Relaxed crystal structures

Sr2SnO4 (Cmce), relaxed in r2SCANh:
{"group": "Cmce", "cell": {"a": 5.701, "b": 12.512, "c": 5.784}, "sites": [["Sr", "8f", 0, 0.1469, 0.4877], ["Sn", "4a", 0, 0, 0], ["O", "8e", 0.25, 0.4837, 0.25], ["O", "8f", 0, 0.1626, 0.0457]]}

Sr16PdSn7O32 (P2/m), relaxed in r2SCANh:
{"group": "P2/m", "cell": {"a": 8.094, "b": 8.095, "c": 12.491, "beta": 90.03}, "sites": [["Pd", "1a", 0, 0, 0], ["Sn", "1b", 0, 0.5, 0], ["Sn", "1d", 0.5, 0, 0], ["Sn", "1e", 0.5, 0.5, 0], ["Sn", "4o", 0.2501, 0.2502, 0.4994], ["Sr", "4o", 0.2446, 0.2356, 0.1444], ["Sr", "4o", 0.7537, 0.255, 0.1458], ["Sr", "2m", 0.9885, 0, 0.3532], ["Sr", "2m", 0.5106, 0, 0.3531], ["Sr", "2n", 0.0095, 0.5, 0.3526], ["Sr", "2n", 0.4901, 0.5, 0.3509], ["O", "2m", 0.2449, 0, 0.9817], ["O", "2n", 0.2489, 0.5, 0.0245], ["O", "2i", 0, 0.2452, 0], ["O", "2j", 0.5, 0.2489, 0], ["O", "2m", 0.2483, 0, 0.4774], ["O", "2n", 0.2513, 0.5, 0.5219], ["O", "2k", 0, 0.2515, 0.5], ["O", "2l", 0.5, 0.2481, 0.5], ["O", "2m", 0.0243, 0, 0.1617], ["O", "2m", 0.4723, 0, 0.1619], ["O", "2n", 0.9668, 0.5, 0.1614], ["O", "2n", 0.5376, 0.5, 0.1615], ["O", "4o", 0.2491, 0.2819, 0.3362], ["O", "4o", 0.7507, 0.2168, 0.3375]]}

Sr16Sn7WO32 (P2/m), relaxed in r2SCANh:
{"group": "P2/m", "cell": {"a": 8.138, "b": 8.111, "c": 12.484, "beta": 90.14}, "sites": [["Sr", "2m", 0.0112, 0, 0.6474], ["Sr", "2m", 0.4893, 0, 0.6471], ["Sr", "2n", 0.0107, 0.5, 0.3533], ["Sr", "2n", 0.4884, 0.5, 0.3533], ["Sr", "4o", 0.2494, 0.241, 0.1467], ["Sr", "4o", 0.2511, 0.2631, 0.8543], ["Sn", "1a", 0, 0, 0], ["Sn", "1b", 0, 0.5, 0], ["Sn", "1d", 0.5, 0, 0], ["Sn", "4o", 0.25, 0.2499, 0.5003], ["W", "1e", 0.5, 0.5, 0], ["O", "2i", 0, 0.2497, 0], ["O", "2j", 0.5, 0.2534, 0], ["O", "2k", 0, 0.2494, 0.5], ["O", "2l", 0.5, 0.2506, 0.5], ["O", "2m", 0.0357, 0, 0.1625], ["O", "2m", 0.2506, 0, 0.4767], ["O", "2m", 0.2506, 0, 0.9765], ["O", "2m", 0.4659, 0, 0.1617], ["O", "2n", 0.0373, 0.5, 0.8371], ["O", "2n", 0.2483, 0.5, 0.0254], ["O", "2n", 0.2495, 0.5, 0.5236], ["O", "2n", 0.4713, 0.5, 0.8392], ["O", "4o", 0.2497, 0.2847, 0.3375], ["O", "4o", 0.251, 0.2156, 0.6631]]}

Sr16Sn7TeO32 (P2/m), relaxed in r2SCANh:
{"group": "P2/m", "cell": {"a": 8.187, "b": 8.194, "c": 12.478, "beta": 90.01}, "sites": [["Sr", "2m", 0.0125, 0, 0.6453], ["Sr", "2m", 0.4865, 0, 0.6458], ["Sr", "2n", 0.0114, 0.5, 0.3534], ["Sr", "2n", 0.487, 0.5, 0.3559], ["Sr", "4o", 0.2473, 0.2607, 0.8509], ["Sr", "4o", 0.2479, 0.2335, 0.1477], ["Sn", "1a", 0, 0, 0], ["Sn", "1b", 0, 0.5, 0], ["Sn", "1d", 0.5, 0, 0], ["Sn", "4o", 0.2497, 0.2498, 0.4995], ["Te", "1e", 0.5, 0.5, 0], ["O", "2i", 0, 0.2491, 0], ["O", "2j", 0.5, 0.2455, 0], ["O", "2k", 0, 0.2495, 0.5], ["O", "2l", 0.5, 0.2502, 0.5], ["O", "2m", 0.0355, 0, 0.1634], ["O", "2m", 0.2491, 0, 0.9763], ["O", "2m", 0.2506, 0, 0.4742], ["O", "2m", 0.4624, 0, 0.1637], ["O", "2n", 0.0443, 0.5, 0.8374], ["O", "2n", 0.2447, 0.5, 0.0323], ["O", "2n", 0.2495, 0.5, 0.5244], ["O", "2n", 0.4501, 0.5, 0.8304], ["O", "4o", 0.2487, 0.2107, 0.6612], ["O", "4o", 0.2487, 0.2874, 0.3375]]}

Sr15PdSn8O32 (Pm), relaxed in r2SCAN:
{"group": "Pm", "cell": {"a": 8.128, "b": 8.153, "c": 12.576, "beta": 91.24}, "sites": [["Pd", "1a", 0.1476, 0, 0.3208], ["Sn", "1a", 0.008, 0, -0.0015], ["Sn", "1a", 0.5075, 0, 0.0005], ["Sn", "1b", 0.0021, 0.5, 0], ["Sn", "1b", 0.5037, 0.5, -0.0006], ["Sn", "2c", 0.237, 0.2516, 0.4997], ["Sn", "2c", 0.7427, 0.2485, 0.5003], ["Sr", "2c", 0.258, 0.2432, 0.1432], ["Sr", "2c", 0.7494, 0.2373, 0.8543], ["Sr", "2c", 0.76, 0.2579, 0.1504], ["Sr", "2c", 0.2514, 0.2604, 0.8515], ["Sr", "1a", 0.0015, 0, 0.6424], ["Sr", "1a", 0.5312, 0, 0.3511], ["Sr", "1a", 0.4968, 0, 0.647], ["Sr", "1b", -0.0167, 0.5, 0.3547], ["Sr", "1b", 0.9711, 0.5, 0.6505], ["Sr", "1b", 0.5073, 0.5, 0.3539], ["Sr", "1b", 0.5028, 0.5, 0.646], ["O", "1a", 0.256, 0, 0.9764], ["O", "1a", 0.761, 0, 0.0252], ["O", "1b", 0.2529, 0.5, 0.0198], ["O", "1b", 0.7524, 0.5, 0.9772], ["O", "2c", 0.0071, 0.2486, 0.0013], ["O", "2c", 0.5055, 0.2498, -0.0006], ["O", "1a", 0.2194, 0, 0.4743], ["O", "1a", 0.7463, 0, 0.515], ["O", "1b", 0.2643, 0.5, 0.4999], ["O", "1b", 0.7234, 0.5, 0.5003], ["O", "2c", -0.0097, 0.2775, 0.5159], ["O", "2c", 0.4861, 0.232, 0.4916], ["O", "1a", 0.0551, 0, 0.1648], ["O", "1a", 0.969, 0, 0.836], ["O", "1a", 0.4838, 0, 0.1617], ["O", "1a", 0.5367, 0, 0.8392], ["O", "1b", 0.9718, 0.5, 0.1614], ["O", "1b", 0.0294, 0.5, 0.8382], ["O", "1b", 0.5295, 0.5, 0.162], ["O", "1b", 0.4643, 0.5, 0.837], ["O", "2c", 0.201, 0.2538, 0.334], ["O", "2c", 0.7312, 0.2663, 0.6648], ["O", "2c", 0.7254, 0.2615, 0.3384], ["O", "2c", 0.2529, 0.2188, 0.6609]]}

Sr15HgSn8O32 (Pm), relaxed in r2SCANh:
{"group": "Pm", "cell": {"a": 8.078, "b": 8.125, "c": 12.574, "beta": 89.98}, "sites": [["Hg", "1a", 0.0682, 0, 0.3276], ["Sn", "1a", -0.0011, 0, -0.0023], ["Sn", "1a", 0.4996, 0, 0.0024], ["Sn", "1b", 0.0005, 0.5, -0.0005], ["Sn", "1b", 0.5011, 0.5, -0.0013], ["Sn", "2c", 0.2469, 0.2538, 0.4998], ["Sn", "2c", 0.7498, 0.2484, 0.4985], ["Sr", "2c", 0.256, 0.2489, 0.1474], ["Sr", "2c", 0.7488, 0.2382, 0.8535], ["Sr", "2c", 0.7524, 0.2599, 0.1493], ["Sr", "2c", 0.2505, 0.2576, 0.8508], ["Sr", "1a", 0.0043, 0, 0.6436], ["Sr", "1a", 0.5244, 0, 0.353], ["Sr", "1a", 0.5003, 0, 0.649], ["Sr", "1b", -0.0024, 0.5, 0.3522], ["Sr", "1b", 0.9871, 0.5, 0.6475], ["Sr", "1b", 0.498, 0.5, 0.3526], ["Sr", "1b", 0.5166, 0.5, 0.648], ["O", "1a", 0.2473, 0, 0.984], ["O", "1a", 0.7514, 0, 0.023], ["O", "1b", 0.2503, 0.5, 0.0211], ["O", "1b", 0.7511, 0.5, 0.976], ["O", "2c", 0.0019, 0.2479, 0.0028], ["O", "2c", 0.5, 0.2496, 0.0001], ["O", "1a", 0.2006, 0, 0.4696], ["O", "1a", 0.7654, 0, 0.5122], ["O", "1b", 0.2758, 0.5, 0.5263], ["O", "1b", 0.7212, 0.5, 0.4955], ["O", "2c", 0.9979, 0.2858, 0.5029], ["O", "2c", 0.495, 0.218, 0.5023], ["O", "1a", 0.0173, 0, 0.1687], ["O", "1a", 0.9677, 0, 0.8372], ["O", "1a", 0.4678, 0, 0.1636], ["O", "1a", 0.5284, 0, 0.8409], ["O", "1b", 0.9691, 0.5, 0.1606], ["O", "1b", 0.0339, 0.5, 0.8386], ["O", "1b", 0.528, 0.5, 0.16], ["O", "1b", 0.4673, 0.5, 0.8376], ["O", "2c", 0.2533, 0.2876, 0.3381], ["O", "2c", 0.7461, 0.267, 0.6637], ["O", "2c", 0.7324, 0.2499, 0.3373], ["O", "2c", 0.2445, 0.2096, 0.6607]]}

Sr16Sn7PoO32 (P2/m), relaxed in r2SCAN:
{"group": "P2/m", "cell": {"a": 8.239, "b": 8.263, "c": 12.49, "beta": 90.02}, "sites": [["Sr", "2m", 0.0134, 0, 0.6442], ["Sr", "2m", 0.4854, 0, 0.6454], ["Sr", "2n", 0.0116, 0.5, 0.3532], ["Sr", "2n", 0.4859, 0.5, 0.3567], ["Sr", "4o", 0.2454, 0.2595, 0.8496], ["Sr", "4o", 0.2463, 0.2304, 0.1483], ["Sn", "1a", 0, 0, 0], ["Sn", "1b", 0, 0.5, 0], ["Sn", "1d", 0.5, 0, 0], ["Sn", "4o", 0.2495, 0.2498, 0.4993], ["Po", "1e", 0.5, 0.5, 0], ["O", "2i", 0, 0.2488, 0], ["O", "2j", 0.5, 0.241, 0], ["O", "2k", 0, 0.2496, 0.5], ["O", "2l", 0.5, 0.25, 0.5], ["O", "2m", 0.0353, 0, 0.164], ["O", "2m", 0.2487, 0, 0.9758], ["O", "2m", 0.2505, 0, 0.4723], ["O", "2m", 0.4609, 0, 0.1643], ["O", "2n", 0.0497, 0.5, 0.8377], ["O", "2n", 0.2404, 0.5, 0.0395], ["O", "2n", 0.2494, 0.5, 0.5256], ["O", "2n", 0.4413, 0.5, 0.8264], ["O", "4o", 0.248, 0.2077, 0.6608], ["O", "4o", 0.248, 0.2892, 0.3373]]}

Sr16Sn7PoO32 (P2/m), relaxed in r2SCANh:
{"group": "P2/m", "cell": {"a": 8.213, "b": 8.236, "c": 12.468, "beta": 90.02}, "sites": [["Sr", "2m", 0.0134, 0, 0.6443], ["Sr", "2m", 0.4854, 0, 0.6454], ["Sr", "2n", 0.0115, 0.5, 0.3531], ["Sr", "2n", 0.486, 0.5, 0.3566], ["Sr", "4o", 0.2454, 0.2594, 0.8495], ["Sr", "4o", 0.2463, 0.2304, 0.1483], ["Sn", "1a", 0, 0, 0], ["Sn", "1b", 0, 0.5, 0], ["Sn", "1d", 0.5, 0, 0], ["Sn", "4o", 0.2495, 0.2498, 0.4992], ["Po", "1e", 0.5, 0.5, 0], ["O", "2i", 0, 0.2488, 0], ["O", "2j", 0.5, 0.2409, 0], ["O", "2k", 0, 0.2496, 0.5], ["O", "2l", 0.5, 0.25, 0.5], ["O", "2m", 0.0348, 0, 0.1638], ["O", "2m", 0.2486, 0, 0.9763], ["O", "2m", 0.2505, 0, 0.4728], ["O", "2m", 0.4613, 0, 0.164], ["O", "2n", 0.0495, 0.5, 0.8379], ["O", "2n", 0.2403, 0.5, 0.0391], ["O", "2n", 0.2494, 0.5, 0.5252], ["O", "2n", 0.4416, 0.5, 0.8267], ["O", "4o", 0.248, 0.2081, 0.6605], ["O", "4o", 0.248, 0.2889, 0.3375]]}

Sr16PbSn7O32 (P2/m), relaxed in r2SCANh:
{"group": "P2/m", "cell": {"a": 8.179, "b": 8.199, "c": 12.457, "beta": 90.03}, "sites": [["Sr", "2m", 0.0127, 0, 0.6455], ["Sr", "2m", 0.4867, 0, 0.6459], ["Sr", "2n", 0.0112, 0.5, 0.3529], ["Sr", "2n", 0.4869, 0.5, 0.3551], ["Sr", "4o", 0.248, 0.26, 0.8522], ["Sr", "4o", 0.2486, 0.2341, 0.1471], ["Sn", "1a", 0, 0, 0], ["Sn", "1b", 0, 0.5, 0], ["Sn", "1d", 0.5, 0, 0], ["Sn", "4o", 0.2497, 0.25, 0.4997], ["Pb", "1e", 0.5, 0.5, 0], ["O", "2i", 0, 0.2493, 0], ["O", "2j", 0.5, 0.2436, 0], ["O", "2k", 0, 0.2498, 0.5], ["O", "2l", 0.5, 0.2505, 0.5], ["O", "2m", 0.0347, 0, 0.1633], ["O", "2m", 0.2492, 0, 0.9768], ["O", "2m", 0.2504, 0, 0.4748], ["O", "2m", 0.4638, 0, 0.1635], ["O", "2n", 0.0456, 0.5, 0.8377], ["O", "2n", 0.2432, 0.5, 0.0347], ["O", "2n", 0.2501, 0.5, 0.5245], ["O", "2n", 0.4529, 0.5, 0.8325], ["O", "4o", 0.2493, 0.2116, 0.6617], ["O", "4o", 0.2491, 0.2874, 0.3374]]}

Sr16PtSn7O32 (P2/m), relaxed in r2SCANh:
{"group": "P2/m", "cell": {"a": 8.101, "b": 8.107, "c": 12.487, "beta": 90.05}, "sites": [["Pt", "1a", 0, 0, 0], ["Sn", "1b", 0, 0.5, 0], ["Sn", "1d", 0.5, 0, 0], ["Sn", "1e", 0.5, 0.5, 0], ["Sn", "4o", 0.2501, 0.2502, 0.4995], ["Sr", "4o", 0.2452, 0.236, 0.1448], ["Sr", "4o", 0.7533, 0.2565, 0.1462], ["Sr", "2m", 0.9883, 0, 0.3532], ["Sr", "2m", 0.5104, 0, 0.353], ["Sr", "2n", 0.0099, 0.5, 0.3528], ["Sr", "2n", 0.4896, 0.5, 0.3513], ["O", "2m", 0.2459, 0, 0.9784], ["O", "2n", 0.2489, 0.5, 0.0244], ["O", "2i", 0, 0.2464, 0], ["O", "2j", 0.5, 0.249, 0], ["O", "2m", 0.2479, 0, 0.4771], ["O", "2n", 0.2518, 0.5, 0.5224], ["O", "2k", 0, 0.2521, 0.5], ["O", "2l", 0.5, 0.2476, 0.5], ["O", "2m", 0.0267, 0, 0.1625], ["O", "2m", 0.469, 0, 0.1617], ["O", "2n", 0.9667, 0.5, 0.1615], ["O", "2n", 0.5374, 0.5, 0.1616], ["O", "4o", 0.2495, 0.2828, 0.3364], ["O", "4o", 0.7505, 0.2163, 0.3375]]}

Sr12PdSn5O24 (P-1), relaxed in r2SCANh:
{"group": "P-1", "cell": {"a": 8.076, "b": 12.819, "c": 6.868, "alpha": 100.59, "beta": 73.13, "gamma": 70.9}, "sites": [["Pd", "1a", 0, 0, 0], ["Sn", "2i", 0.3327, 0.3329, 0.0015], ["Sn", "1d", 0.5, 0, 0], ["Sn", "2i", 0.8325, 0.3328, 0.0026], ["Sr", "2i", 0.0619, 0.2073, 0.2897], ["Sr", "2i", 0.399, 0.545, 0.2936], ["Sr", "2i", 0.7361, 0.8817, 0.2926], ["Sr", "2i", 0.2339, 0.8881, 0.2882], ["Sr", "2i", 0.5809, 0.2128, 0.2942], ["Sr", "2i", 0.906, 0.5549, 0.2956], ["O", "2i", 0.9022, 0.0627, 0.3244], ["O", "2i", 0.2356, 0.4057, 0.3258], ["O", "2i", 0.5745, 0.7362, 0.3232], ["O", "2i", 0.3842, 0.0372, 0.3229], ["O", "2i", 0.7097, 0.3716, 0.3268], ["O", "2i", 0.0422, 0.713, 0.3242], ["O", "2i", 0.2514, 0.9981, 0.9783], ["O", "2i", 0.5936, 0.328, 0.9697], ["O", "2i", 0.9274, 0.6638, 0.9671], ["O", "2i", 0.9244, 0.1591, 0.9777], ["O", "2i", 0.258, 0.4955, 0.9696], ["O", "2i", 0.5928, 0.8281, 0.9624]]}

Sr16PdSn7O32 (P-1), relaxed in r2SCANh:
{"group": "P-1", "cell": {"a": 11.361, "b": 11.511, "c": 6.874, "alpha": 90.02, "beta": 65.52, "gamma": 89.97}, "sites": [["Pd", "1a", 0, 0, 0], ["Sn", "1d", 0.5, 0, 0], ["Sn", "1c", 0, 0.5, 0], ["Sn", "1e", 0.5, 0.5, 0], ["Sn", "2i", 0.249, 0.2495, 0.0017], ["Sn", "2i", 0.7497, 0.2496, 0.0041], ["Sr", "2i", 0.9286, 0.2376, 0.2898], ["Sr", "2i", 0.4255, 0.2421, 0.295], ["Sr", "2i", 0.928, 0.7508, 0.2925], ["Sr", "2i", 0.4262, 0.7459, 0.2924], ["Sr", "2i", 0.173, 0.004, 0.2888], ["Sr", "2i", 0.685, 0.0042, 0.2927], ["Sr", "2i", 0.176, 0.5074, 0.2956], ["Sr", "2i", 0.6786, 0.5069, 0.2944], ["O", "2i", 0.9206, 0.0144, 0.3239], ["O", "2i", 0.4126, 0.0207, 0.3247], ["O", "2i", 0.9174, 0.5248, 0.3248], ["O", "2i", 0.4173, 0.5229, 0.3252], ["O", "2i", 0.1682, 0.2255, 0.3247], ["O", "2i", 0.6693, 0.2279, 0.3282], ["O", "2i", 0.1664, 0.7341, 0.3226], ["O", "2i", 0.6732, 0.7306, 0.3231], ["O", "2i", 0.1267, 0.124, 0.9746], ["O", "2i", 0.6299, 0.1269, 0.9765], ["O", "2i", 0.1313, 0.6271, 0.9674], ["O", "2i", 0.6311, 0.6272, 0.9695], ["O", "2i", 0.8817, 0.121, 0.9789], ["O", "2i", 0.3813, 0.1231, 0.9645], ["O", "2i", 0.8824, 0.6236, 0.9636], ["O", "2i", 0.3805, 0.6234, 0.9686]]}

Sr16PdSn7O32 (Pm), relaxed in r2SCANh:
{"group": "Pm", "cell": {"a": 8.105, "b": 8.133, "c": 12.596, "beta": 90.2}, "sites": [["Pd", "1a", 0.0019, 0, 0.0205], ["Sn", "1a", 0.5015, 0, 0.0043], ["Sn", "1b", -0.002, 0.5, 0.0049], ["Sn", "1b", 0.4975, 0.5, -0.0019], ["Sn", "2c", 0.2519, 0.2503, 0.4974], ["Sn", "2c", 0.7488, 0.2519, 0.4977], ["Sr", "2c", 0.2578, 0.2508, 0.1422], ["Sr", "2c", 0.7452, 0.2485, 0.8531], ["Sr", "2c", 0.7477, 0.2664, 0.1453], ["Sr", "2c", 0.2399, 0.2514, 0.855], ["Sr", "1a", 0.9914, 0, 0.3609], ["Sr", "1a", 0.0215, 0, 0.6356], ["Sr", "1a", 0.5126, 0, 0.3509], ["Sr", "1a", 0.4996, 0, 0.6486], ["Sr", "1b", 0.0075, 0.5, 0.353], ["Sr", "1b", 0.9826, 0.5, 0.6481], ["Sr", "1b", 0.4831, 0.5, 0.3532], ["Sr", "1b", 0.4965, 0.5, 0.649], ["O", "1a", 0.2469, 0, 0.9846], ["O", "1a", 0.7528, 0, 0.0398], ["O", "1b", 0.2484, 0.5, 0.0163], ["O", "1b", 0.7479, 0.5, 0.9869], ["O", "2c", 0.0022, 0.248, 0.0196], ["O", "2c", 0.5006, 0.2502, 0.0026], ["O", "1a", 0.2438, 0, 0.4817], ["O", "1a", 0.7558, 0, 0.5196], ["O", "1b", 0.2552, 0.5, 0.5093], ["O", "1b", 0.7464, 0.5, 0.4691], ["O", "2c", 0.0004, 0.2561, 0.508], ["O", "2c", 0.5005, 0.2451, 0.4809], ["O", "2c", 0.9883, 0.0905, 0.8103], ["O", "1a", 0.4575, 0, 0.1644], ["O", "1a", 0.5374, 0, 0.843], ["O", "1b", 0.9688, 0.5, 0.1661], ["O", "1b", 0.0164, 0.5, 0.8423], ["O", "1b", 0.5152, 0.5, 0.1627], ["O", "1b", 0.4752, 0.5, 0.8385], ["O", "2c", 0.2328, 0.2693, 0.334], ["O", "2c", 0.731, 0.289, 0.6577], ["O", "2c", 0.7672, 0.2117, 0.3353], ["O", "2c", 0.274, 0.2289, 0.6585]]}

Sr16PdSn7O32 (P2/m), relaxed in r2SCANh:
{"group": "P2/m", "cell": {"a": 8.006, "b": 12.744, "c": 8.005, "beta": 90}, "sites": [["Pd", "1a", 0, 0, 0], ["Sn", "1d", 0.5, 0, 0], ["Sn", "1c", 0, 0, 0.5], ["Sn", "1g", 0.5, 0, 0.5], ["Sn", "2n", 0.2499, 0.5, 0.25], ["Sn", "2n", 0.7499, 0.5, 0.2499], ["Sr", "4o", 0.2441, 0.1461, 0.2475], ["Sr", "4o", 0.7525, 0.1461, 0.2441], ["Sr", "2i", 0, 0.3508, 0], ["Sr", "2j", 0.5, 0.3507, 0], ["Sr", "2k", 0, 0.3506, 0.5], ["Sr", "2l", 0.5, 0.3493, 0.5], ["O", "2i", 0, 0.1598, 0], ["O", "2j", 0.5, 0.1607, 0], ["O", "2k", 0, 0.1607, 0.5], ["O", "2l", 0.5, 0.1608, 0.5], ["O", "4o", 0.2486, 0.3375, 0.2491], ["O", "4o", 0.751, 0.3375, 0.2487], ["O", "2m", 0.2454, 0, 0.0287], ["O", "2m", 0.9713, 0, 0.2454], ["O", "2m", 0.2489, 0, 0.472], ["O", "2m", 0.528, 0, 0.2489], ["O", "2n", 0.2113, 0.5, 0.5001], ["O", "2n", 0.2885, 0.5, 0.0001], ["O", "2n", 0.4999, 0.5, 0.2883], ["O", "2n", -0.0001, 0.5, 0.211]]}
